Relaxed structures: amorphous Al52Zr33La15 oxide

A learned potential made each cell by melting and quenching, and DFT then relaxed it at 0 K.

A cell of the glass, with its volume free (Al20La6O63Zr12), relaxed in r2SCAN+rVV10:
101
Lattice="10.7828 0 0 0 10.7828 0 0 0 10.7828" pbc="T T T"
La 0.87 2.953 0.124
O 4.688 7.647 0.167
O 9.415 9.226 0.211
O 7.89 0.537 0.268
Al 0.135 8.287 0.371
O 0.425 0.652 0.52
O 7.842 7.109 0.672
O 3.048 1.255 0.874
Al 7.155 2.055 1.012
O 8.477 3.278 1.163
O 4.149 4.815 1.227
O 10.33 6.779 1.15
Al 1.839 10.633 1.237
Al 3.893 2.863 1.281
O 6.497 9.235 1.499
O 1.212 8.923 1.566
O 5.574 2.561 1.693
Al 4.999 8.274 1.747
Al 8.192 8.483 1.803
O 0.074 4.181 2.205
Al 0.266 5.894 2.503
O 4.008 9.447 2.555
Al 9.417 3.249 2.665
O 2.881 3.321 2.742
O 1.908 6.57 2.702
O 7.449 1.394 2.769
O 4.749 7.001 2.918
O 9.009 9.637 2.93
O 10.093 1.687 3.097
Zr 3.495 5.26 3.09
O 1.798 10.744 3.073
O 7.787 7.349 3.185
Zr 2.122 8.79 3.414
Al 8.833 0.528 3.45
Zr 6.337 2.874 3.764
O 8.272 3.834 3.903
O 5.367 4.715 3.924
O 4.896 1.358 4.247
O 10.394 6.062 4.16
Zr 6.328 6.575 4.271
Zr 4.884 10.144 4.277
La 1.473 1.932 4.357
O 0.94 8.193 4.945
O 6.165 8.646 4.879
La 9.095 8.417 5.016
O 2.509 5.685 5.092
O 3.286 9.469 5.144
O 8.47 0.324 5.18
Al 0.93 6.455 5.315
O 10.638 3.206 5.488
Zr 9.313 4.667 5.619
O 7.713 6.076 5.65
O 6.288 2.808 5.76
O 0.657 0.553 6.127
Al 4.914 1.72 6.145
O 3.158 2.017 6.147
O 4.949 6.706 6.102
O 5.585 10.768 6.313
Al 7.354 0.109 6.477
Al 3.411 5.972 6.59
O 0.017 5.817 6.695
O 7.704 9.221 6.949
Zr 5.738 8.397 7.028
O 10.242 8.546 7.061
La 1.565 9.662 7.126
O 8.621 3.882 7.321
O 3.872 4.473 7.284
La 9.945 1.85 7.395
La 6.336 4.628 7.508
O 2.293 6.883 7.63
O 7.596 1.036 7.906
O 5.046 2.209 7.943
Zr 2.94 2.812 7.998
O 6.784 6.987 8.003
O 4.139 8.764 8.183
O 1.169 3.773 8.453
Zr 9.028 8.817 8.59
Zr 0.611 5.865 8.668
O 2.578 0.928 8.759
O 9.999 10.542 8.823
Al 6.296 1.55 8.95
O 9.635 6.96 9.237
O 4.968 5.648 9.342
O 6.982 8.946 9.516
Zr 3.055 7.875 9.64
O 1.031 8.116 9.621
O 9.677 2.158 9.815
O 7.696 5.181 9.903
O 5.382 0.404 10.041
O 6.946 2.732 10.028
Zr 6.446 6.888 9.977
Al 3.581 0.454 10.111
Al 8.568 3.585 10.122
O 2.273 5.89 10.097
O 3.389 3.247 10.199
O 10.141 4.69 10.191
Al 3.745 4.969 10.338
Al 9.654 0.364 10.488
O 2.91 9.718 10.649
Al 9.112 6.088 10.705
Al 6.643 10.119 10.743

A cell of the glass, with its volume free (Al19La5O62Zr13), relaxed in r2SCAN+rVV10:
99
Lattice="10.7627 0 0 0 10.7627 0 0 0 10.7627" pbc="T T T"
O 9.961 0.887 0.107
Al 9.151 4.791 0.085
O 1.946 9.797 0.281
Zr 0.684 8.139 0.383
Al 1.712 2.519 0.791
Al 6.302 5.628 0.805
O 10.163 6.205 0.806
O 3.414 2.878 0.859
O 5.687 3.821 0.955
O 8.686 3.319 1.121
O 2.265 6.881 1.07
O 6.222 7.462 1.097
Zr 4.198 7.742 1.077
O 4.775 9.765 1.093
O 0.862 4.007 1.188
O 7.638 0.579 1.342
Al 9.092 1.556 1.448
Zr 6.759 9.501 1.561
Al 4.732 2.676 1.982
Zr 3.005 10.57 2.044
O 1.514 1.36 2.056
O 0.199 8.331 2.427
Al 7.9 3.904 2.637
O 6.878 5.347 2.611
O 4.424 1.093 2.711
O 4.284 6.259 2.683
O 8.314 8.439 2.708
Al 0.345 4.304 2.845
O 3.211 8.695 2.751
Zr 9.56 6.768 2.901
O 9.739 1.418 3.143
O 9.401 4.652 3.135
O 0.778 5.936 3.201
O 4.654 3.542 3.459
Al 5.312 5.139 3.532
Zr 2.493 6.915 3.546
O 6.158 9.451 3.63
O 7.269 2.661 3.66
O 1.6 10.471 3.745
Al 0.74 1.355 3.753
Al 0.405 9.172 3.928
O 1.02 3.137 3.951
Al 7.944 9.254 4.291
Al 8.416 1.587 4.378
O 9.704 9.561 4.772
O 2.679 5.296 4.86
O 9.67 6.772 4.875
O 7.668 0.133 5.04
La 5.091 1.864 5.047
O 1.45 8.265 5.033
O 3.997 7.443 5.174
O 5.388 5.197 5.276
Al 1.835 3.816 5.365
O 7.305 7.998 5.45
Zr 5.325 8.841 5.4
O 0.691 0.889 5.595
O 4.045 10.413 5.829
O 9.096 2.015 5.912
O 3.133 2.736 5.911
Al 3.903 5.919 6.087
Al 8.415 6.777 6.065
Zr 1.973 10.181 6.14
Zr 9.497 0.04 6.555
O 0.697 3.941 6.721
O 7.829 5.229 6.654
Al 6.171 4.775 6.786
O 6.16 3.025 6.941
La 0.631 7.166 7.114
O 2.64 5.664 7.329
O 0.349 9.629 7.308
O 5.633 8.819 7.413
La 9.356 3.465 7.636
O 5.102 5.951 7.64
O 9.133 7.279 7.585
O 2.767 8.375 7.65
O 8.208 10.071 7.898
O 2.431 0.28 8.041
La 2.48 2.921 8.155
O 10.065 1.113 8.307
Zr 4.173 9.783 8.402
Al 5.938 2.263 8.544
O 5.228 0.682 8.559
La 7.276 7.769 8.853
Zr 3.392 6.541 8.958
O 4.67 3.324 9.107
O 7.574 2.123 9.176
Zr 0.726 0.059 9.376
O 1.226 6.852 9.533
O 10.37 4.48 9.624
Zr 8.354 0.331 9.653
O 4.261 8.253 9.781
O 2.569 4.709 9.917
O 10.301 9.23 9.944
O 1.522 1.846 9.981
O 7.348 9.44 10.345
O 7.654 5.57 10.429
Al 4.221 4.11 10.591
Al 0.979 5.298 10.572
O 4.728 5.852 10.59

A cell of the glass, with its volume free (Al20La6O63Zr12), relaxed in r2SCAN+rVV10:
101
Lattice="10.8475 0 0 0 10.8475 0 0 0 10.8475" pbc="T T T"
Al 1.792 8.549 0.029
Al 0.645 2.297 0.123
O 6.347 9.065 0.157
O 2.432 1.592 0.337
Al 3.65 2.877 0.267
O 9.703 2.99 0.348
O 8.918 10.586 0.252
O 3.617 4.587 0.722
O 0.499 5.611 0.749
Zr 9.314 5.761 0.753
O 5.36 6.454 0.961
O 8.904 7.736 0.999
La 6.74 0.661 1.148
Zr 3.379 10.753 1.163
O 4.797 2.202 1.457
Al 9.247 9.423 1.503
Zr 6.743 7.735 1.605
O 2.352 8.937 1.669
O 0.521 2.348 1.96
Al 9.585 2.967 2.157
O 10.703 10.037 2.242
La 5.62 4.375 2.273
O 7.752 2.936 2.37
O 4.915 10.427 2.366
O 7.612 5.971 2.505
O 7.789 9.552 2.496
La 1.623 4.909 2.589
O 9.857 4.699 2.702
O 2.207 0.386 2.881
Al 0.355 0.824 3.035
O 0.964 7.13 3.442
O 5.849 8.051 3.443
Zr 1.385 9.08 3.443
O 9.655 1.714 3.518
O 3.352 3.474 3.49
O 6.592 0.957 3.737
Al 8.671 5.514 3.855
O 4.367 5.794 3.905
La 4.136 1.354 4.057
Zr 6.542 9.83 4.15
Zr 7.935 2.237 4.407
O 0.378 10.722 4.585
Al 5.254 7.026 4.725
O 5.697 3.388 4.948
O 9.221 6.821 4.89
O 1.346 4.201 5.005
O 8.271 4.177 4.984
O 4.962 10.353 5.213
Zr 3.569 4.472 5.251
O 2.212 8.878 5.27
O 6.694 6.377 5.498
La 0.613 6.654 5.742
O 7.805 9.544 5.701
O 4.591 7.956 6.02
Al 1.045 0.193 6.127
O 2.727 6.081 6.105
Al 3.642 9.62 6.097
O 2.782 0.483 6.187
O 8.252 1.416 6.313
Zr 6.691 4.466 6.45
Al 1.17 3.446 6.595
Zr 8.13 7.552 6.565
O 0.321 1.855 6.786
O 4.844 5.216 6.939
O 2.915 3.285 7.015
O 9.968 7.892 7.289
Al 7.653 10.535 7.252
O 8.172 5.61 7.447
Al 9.522 1.698 7.545
O 0.308 4.714 7.479
Zr 3.654 7.098 7.646
O 0.838 10.106 7.59
O 5.924 3.183 7.876
O 3.787 9.346 7.87
O 6.178 0.328 7.991
O 7.205 8.83 8.016
Al 4.212 3.922 8.141
Al 9.555 4.885 8.198
O 1.61 7.281 8.188
O 9.118 0.111 8.282
Al 0.411 8.562 8.251
O 9.078 3.175 8.48
La 2.565 0.693 8.741
Al 5.767 1.721 9.033
O 3.424 5.296 9.022
Zr 5.543 9.358 9.171
O 4.848 7.364 9.319
O 4.173 2.647 9.423
O 10.05 5.832 9.563
Zr 1.272 5.487 9.691
O 0.317 1.024 9.792
Al 10.03 10.571 9.786
O 1.388 3.558 9.971
O 0.195 8.98 9.99
O 7.069 2.067 10.148
Al 8.313 3.229 10.137
O 4.946 0.334 10.167
O 2.797 9.812 10.255
Al 4.092 6.185 10.58
O 7.825 4.81 10.684
O 2.461 6.95 10.715

A cell of the glass, with its volume free (Al20La6O65Zr13), relaxed in r2SCAN+rVV10:
104
Lattice="10.8148 0 0 0 10.8148 0 0 0 10.8148" pbc="T T T"
O 9.565 6.897 0.101
O 5.634 8.703 0.549
Al 10.376 1.646 0.628
O 5.801 3.619 0.707
Al 2.837 9.097 0.684
O 1.098 8.629 0.806
La 2.686 2.142 1.032
O 8.352 4.945 1.11
Zr 2.269 5.854 1.09
O 10.042 0.018 1.184
Al 8.619 9.853 1.398
Zr 6.32 1.703 1.503
O 0.239 5.466 1.726
O 4.629 6.21 1.915
O 0.294 2.456 2.027
O 4.574 1.184 2.137
Al 5.442 7.862 2.081
Al 0.383 9.654 2.107
Zr 6.592 4.837 2.216
Zr 9.203 6.548 2.237
O 7.409 10.786 2.242
O 7.099 7.003 2.312
O 9.551 8.692 2.338
O 3.4 8.843 2.343
O 1.587 0.154 2.359
O 2.886 4.172 2.395
O 7.032 2.949 2.958
O 2.341 6.458 3.124
Al 0.45 1.25 3.357
Al 3.759 5.334 3.442
O 5.713 8.889 3.472
O 8.25 5.169 3.606
O 0.849 8.755 3.625
Al 2.422 8.068 3.666
Al 6.922 10.123 3.832
La 3.621 0.003 3.922
La 0.923 4.202 3.889
O 5.436 5.228 4.092
O 10.24 10.804 4.146
O 1.838 1.923 4.277
O 9.847 2.45 4.389
O 9.606 7.136 4.396
Al 9.971 8.974 4.405
O 5.92 0.495 4.593
O 8.164 9.227 4.662
La 6.844 7.193 4.856
Zr 8.312 3.694 4.982
O 2.882 4.863 4.976
O 3.353 8.427 5.104
O 10.163 4.805 5.59
O 3.954 1.914 5.794
O 6.577 3.035 5.844
Al 5.671 1.571 5.898
O 1.345 0.118 5.973
Zr 10.064 1.101 6.019
Al 2.223 1.699 6.157
O 10.569 8.698 6.235
La 4.538 4.394 6.317
O 7.91 5.577 6.329
O 5.97 9.089 6.273
O 8.202 0.566 6.39
Zr 9.783 6.686 6.397
O 0.857 2.733 6.588
O 9.148 2.934 6.929
O 5.431 6.582 6.948
Zr 4.208 8.324 6.938
Al 6.987 10.285 7
Al 10.618 4.003 7.214
O 5.811 0.795 7.518
O 0.401 5.744 7.524
Zr 1.132 9.602 7.477
O 3.238 10.031 7.482
O 2.289 7.723 7.825
O 10.685 0.564 8.01
O 2.487 1.544 8.043
O 8.484 7.429 8.019
Zr 7.042 5.884 8.223
O 6.064 4.011 8.348
O 3.316 5.075 8.303
Al 1.892 6.101 8.432
O 7.682 9.964 8.558
Al 0.874 1.928 8.703
La 7.748 2.26 8.658
Zr 4.079 0.499 8.902
O 0.116 3.551 8.946
O 8.529 4.769 9.044
O 5.212 8.993 8.956
Al 8.875 8.788 9.099
O 10.645 8.798 9.102
O 4.218 2.298 9.81
Zr 4.596 4.255 9.819
O 5.699 6.209 9.802
O 1.083 6.193 10.047
Al 4.869 7.697 10.133
Al 6.549 9.757 10.086
O 6.332 0.66 10.43
O 0.953 1.532 10.404
Al 0.218 7.69 10.409
Zr 9.807 4.674 10.517
O 3.231 10.479 10.517
O 9.066 2.568 10.73
O 3.251 7.512 10.736
O 8.137 9.134 10.714
O 2.842 4.366 10.778

A cell of the glass, with its volume free (Al19La5O60Zr12), relaxed in r2SCAN+rVV10:
96
Lattice="10.7206 0 0 0 10.7206 0 0 0 10.7206" pbc="T T T"
O 6.882 0.022 0.024
Zr 0.44 1.466 0.311
O 5.413 2.601 0.294
Al 8.553 10.289 0.469
O 5.122 5.396 0.659
Zr 3.491 1.897 0.757
O 10.488 5.605 0.862
O 1.768 3.306 0.996
O 2.455 6.09 1.072
Zr 5.634 9.346 1.12
Zr 8.441 6.458 1.348
O 4.35 0.201 1.5
O 0.886 8.253 1.551
O 1.853 0.828 1.709
O 4.159 8.066 1.696
O 7.173 8.072 1.733
Al 4.107 6.32 1.751
O 10.155 2.268 1.902
Al 0.897 6.53 1.901
Zr 5.932 3.829 2.061
O 7.617 4.885 2.096
O 8.826 10.457 2.187
O 4.134 2.709 2.571
O 6.902 2.077 2.738
La 2.565 9.535 2.841
O 9.375 7.291 2.938
O 4.837 5.476 3.063
O 6.024 10.011 3.077
Zr 8.922 1.534 3.259
La 1.664 2.475 3.509
Zr 5.151 1.05 3.625
O 0.954 6.129 3.596
Zr 7.831 8.895 3.657
O 3.237 0.686 4.09
O 10.624 1.156 4.335
Al 10.351 7.297 4.423
O 5.778 3.52 4.536
O 8.793 3.488 4.595
O 2.848 4.377 4.558
Al 4.501 4.762 4.585
O 8.05 0.094 4.747
O 6.63 7.847 4.74
O 1.03 8.524 4.664
O 3.778 8.291 4.908
Al 1.476 5.313 5.103
O 9.212 8.475 5.133
Al 7.275 3.386 5.463
O 0.766 3.731 5.629
O 5.544 0.852 5.735
O 10.275 5.968 5.714
Al 5.222 7.658 5.677
Al 9.819 4.223 5.829
Al 2.331 8.123 5.8
O 4.832 5.902 5.916
La 10.435 10.23 5.928
Al 7.217 0.51 6.255
O 1.938 6.478 6.402
O 7.754 2.116 6.607
O 7.134 4.651 6.681
Al 4.666 1.612 7.136
O 4.366 3.375 7.094
Al 5.384 4.78 7.136
O 2.993 1.104 7.248
O 1.985 9.088 7.194
O 5.539 8.288 7.317
O 9.561 3.695 7.511
O 8.269 10.57 7.547
O 10.175 8.582 7.734
O 0.29 1.092 7.769
La 1.753 3.053 7.787
Zr 0.326 6.902 7.793
Zr 9.161 1.727 8.322
O 9.268 6.23 8.313
La 7.984 8.345 8.398
O 5.662 1.142 8.46
Zr 7.97 4.682 8.632
Zr 2.211 10.51 8.614
O 5.929 5.229 8.685
Al 4.659 8.399 8.819
O 1.59 5.054 9.307
O 3.967 6.841 9.338
O 7.702 2.807 9.442
O 3.791 9.723 9.478
O 1.16 7.565 9.619
O 2.355 1.654 9.777
O 10.623 3.047 9.783
Al 6.41 1.615 9.931
Al 5.74 6.289 10.043
Al 2.447 6.422 10.022
O 5.995 8.116 9.997
O 9.352 0.767 10.187
O 7.6 6.055 10.217
O 0.912 10.245 10.217
O 9.225 8.711 10.603
Al 0.699 4.321 10.715
Al 0.293 8.697 10.68

A cell of the glass, with its volume free (Al20La6O65Zr13), relaxed in r2SCAN+rVV10:
104
Lattice="10.8752 0 0 0 10.8752 0 0 0 10.8752" pbc="T T T"
O 0.839 8.2 0.06
Al 4.702 10.623 0.637
Al 0.902 6.537 0.669
La 3.907 5.528 0.773
O 6.813 8.494 0.761
O 2.188 1.403 1.033
O 10.682 5.184 0.975
La 8.481 0.914 1.16
Zr 7.704 6.577 1.216
Zr 1.1 10.474 1.152
O 9.54 3.101 1.266
O 9.4 7.658 1.253
O 3.271 9.777 1.26
O 5.449 3.664 1.367
Zr 0.823 2.762 1.579
O 5.954 10.79 1.857
O 10.767 0.913 2.086
O 2.002 6.718 2.102
O 2.17 4.098 2.291
Al 9.709 4.6 2.4
O 4.697 7.207 2.363
Al 6.81 9.108 2.426
O 7.974 4.922 2.463
O 1.046 9.144 2.664
Zr 3.067 8.476 2.84
O 8.217 10.081 2.887
Zr 6.385 3.698 3.092
O 7.233 7.432 3.118
O 7.554 2.022 3.211
Al 1.471 5.426 3.172
O 10.572 5.924 3.45
O 10.54 3.537 3.622
La 9.906 8.612 3.789
Zr 6.175 0.565 3.945
Al 5.633 6.981 3.948
O 5.735 9.308 3.901
O 5.087 2.356 4.047
O 5.677 5.193 4.261
O 3.092 9.794 4.335
O 3.863 7.407 4.656
La 9.371 1.743 4.946
O 1.676 5.294 4.926
O 10.49 10.699 4.892
Al 10.76 4.863 4.991
O 7.481 0.379 5.408
O 4.768 0.411 5.61
Al 4.152 2.104 5.574
O 0.719 8.081 5.595
O 2.395 2.087 5.694
Zr 4.678 9.183 5.655
O 7.905 4.017 5.767
O 6.138 7.231 5.82
La 1.572 10.5 5.937
O 9.964 5.95 6.149
Zr 2.489 6.827 6.121
O 10.691 3.511 6.26
Zr 6.273 4.992 6.332
O 4.812 3.347 6.632
O 8.479 8.83 6.769
Al 1.363 2.868 6.877
O 3.175 8.723 6.926
Al 7.678 10.526 6.991
O 3.834 5.795 7.128
Al 9.172 4.643 7.174
Al 7.077 7.809 7.241
O 6.036 9.514 7.25
Zr 10.295 7.71 7.319
O 7.839 6.024 7.525
O 9.07 0.661 7.563
O 1.337 6.809 7.895
O 0.357 9.52 7.881
O 1.019 1.522 7.978
O 2.247 3.929 8
Al 4.133 4.265 8.056
O 6.724 0.759 8.197
O 3.657 0.591 8.34
O 8.489 3.46 8.333
O 5.845 4.798 8.397
Al 5.252 10.745 8.473
O 10.491 4.905 8.602
Al 7.924 1.88 8.821
Al 1.306 5.256 8.782
Zr 10.596 0.282 8.907
O 6.574 7.576 8.903
Al 7.012 5.825 9.239
O 9.572 7.766 9.16
La 2.535 8.677 9.239
Zr 2.6 1.76 9.765
O 4.064 3.516 9.752
O 9.395 1.677 9.891
O 5.151 9.772 9.976
O 1.567 10.806 9.983
Zr 9.658 3.818 10.148
O 1.901 5.753 10.325
Al 5.665 8.007 10.344
O 7.029 2.308 10.355
O 0.876 3.001 10.4
O 8.335 5.362 10.385
O 3.985 7.488 10.392
Al 5.403 2.752 10.714
Al 9.968 8.446 10.677
O 4.434 1.299 10.807
O 10.016 10.196 10.812
O 6.1 6.175 10.865
